Relaxed structures from a DFT study of Al(CH3)Br adsorbed on Mo(321)

They can include metastable forms and reference structures, such as a clean host or a free molecule. Learned potentials proposed many of the starting structures, and made any amorphous part.

A slab (AlBrCH3Mo66), relaxed in rev-vdW-DF2 with the first 30 atoms held:
72
Lattice="9.9571 0 0 -1.9914 11.1768 0 0 0 25" pbc="T T F"
Mo 0 0 6
Mo 7.966 1.863 6
Mo 5.974 3.726 6
Mo 3.983 5.588 6
Mo 1.991 7.451 6
Mo 0 9.314 6
Mo 2.987 0.532 6.841
Mo 0.996 2.395 6.841
Mo 8.961 4.258 6.841
Mo 6.97 6.121 6.841
Mo 4.978 7.983 6.841
Mo 2.987 9.846 6.841
Mo 5.974 1.065 7.683
Mo 3.983 2.927 7.683
Mo 1.991 4.79 7.683
Mo 0 6.653 7.683
Mo 7.966 8.516 7.683
Mo 5.974 10.379 7.683
Mo 8.961 1.597 8.525
Mo 6.97 3.46 8.525
Mo 4.978 5.322 8.525
Mo 2.987 7.185 8.525
Mo 0.996 9.048 8.525
Mo -0.996 10.911 8.525
Mo 3.983 0.266 9.366
Mo 1.991 2.129 9.366
Mo 0 3.992 9.366
Mo 7.966 5.854 9.366
Mo 5.974 7.717 9.366
Mo 3.983 9.58 9.366
Mo 6.988 0.797 10.209
Mo 4.997 2.659 10.218
Mo 3.002 4.52 10.233
Mo 1.016 6.373 10.225
Mo -0.975 8.234 10.207
Mo 6.994 10.103 10.215
Mo 0.045 1.315 11.059
Mo 8.001 3.174 11.073
Mo 6.004 5.027 11.056
Mo 4.024 6.891 11.074
Mo 2.033 8.751 11.06
Mo 0.043 10.621 11.066
Mo 3.026 1.836 11.915
Mo 1.039 3.71 11.913
Mo -0.966 5.565 11.924
Mo 6.993 7.429 11.906
Mo 5.034 9.311 11.88
Mo 3.027 11.159 11.904
Mo 7.987 0.523 12.768
Mo 6 2.394 12.77
Mo 4.005 4.243 12.785
Mo -0.013 7.972 12.753
Mo 7.999 9.848 12.751
Mo 2.034 6.112 12.855
Mo 0.98 1.074 13.483
Mo 8.944 2.874 13.467
Mo 6.94 4.799 13.518
Mo 4.969 6.679 13.483
Mo 3.005 8.549 13.48
Mo 0.976 10.365 13.515
Mo 3.976 1.568 14.217
Mo 1.954 3.44 14.247
Mo 5.964 9.043 14.212
Mo 3.944 10.889 14.228
Mo -0.023 5.213 14.256
Mo 7.936 7.28 14.266
Al 1.059 7.714 15.163
Br 7.898 5.303 16.057
C 1.037 7.721 17.142
H 2.047 7.92 17.531
H 0.364 8.514 17.505
H 0.69 6.761 17.553

A slab (AlBrCH3Mo66), relaxed in rev-vdW-DF2 with the first 30 atoms held:
72
Lattice="9.9571 0 0 -1.9914 11.1768 0 0 0 25" pbc="T T F"
Mo 0 0 6
Mo 7.966 1.863 6
Mo 5.974 3.726 6
Mo 3.983 5.588 6
Mo 1.991 7.451 6
Mo 0 9.314 6
Mo 2.987 0.532 6.841
Mo 0.996 2.395 6.841
Mo 8.961 4.258 6.841
Mo 6.97 6.121 6.841
Mo 4.978 7.983 6.841
Mo 2.987 9.846 6.841
Mo 5.974 1.065 7.683
Mo 3.983 2.927 7.683
Mo 1.991 4.79 7.683
Mo 0 6.653 7.683
Mo 7.966 8.516 7.683
Mo 5.974 10.379 7.683
Mo 8.961 1.597 8.525
Mo 6.97 3.46 8.525
Mo 4.978 5.322 8.525
Mo 2.987 7.185 8.525
Mo 0.996 9.048 8.525
Mo -0.996 10.911 8.525
Mo 3.983 0.266 9.366
Mo 1.991 2.129 9.366
Mo 0 3.992 9.366
Mo 7.966 5.854 9.366
Mo 5.974 7.717 9.366
Mo 3.983 9.58 9.366
Mo 6.992 0.783 10.219
Mo 4.995 2.654 10.191
Mo 3.007 4.523 10.214
Mo 1.014 6.382 10.219
Mo -0.976 8.247 10.218
Mo 6.988 10.111 10.225
Mo 0.038 1.308 11.073
Mo 8.022 3.158 11.06
Mo 6.02 5.038 11.07
Mo 4.024 6.9 11.067
Mo 2.03 8.763 11.071
Mo 0.042 10.622 11.07
Mo 3.002 1.861 11.863
Mo 1.036 3.713 11.911
Mo -0.961 5.564 11.913
Mo 7.006 7.432 11.902
Mo 5.02 9.291 11.911
Mo 3.02 11.161 11.91
Mo 5.96 2.39 12.695
Mo 8.012 0.5 12.84
Mo 3.975 4.241 12.757
Mo 1.989 6.117 12.782
Mo 0.018 7.966 12.771
Mo 8 9.828 12.786
Mo 1.041 1.067 13.479
Mo 9.005 2.921 13.522
Mo 6.915 4.812 13.474
Mo 4.928 6.677 13.486
Mo 2.945 8.535 13.49
Mo 0.992 10.417 13.486
Mo 2.047 3.431 14.226
Mo -0.038 5.329 14.244
Mo 7.921 7.159 14.219
Mo 5.948 9.002 14.248
Mo 4.046 1.621 14.293
Mo 3.999 10.84 14.285
Al 6.912 2.034 15.032
C 5.485 0.945 16.293
Br 8.648 3.17 16.376
H 4.423 1.285 16.465
H 3.519 11.046 16.581
H 6.031 1.45 17.115
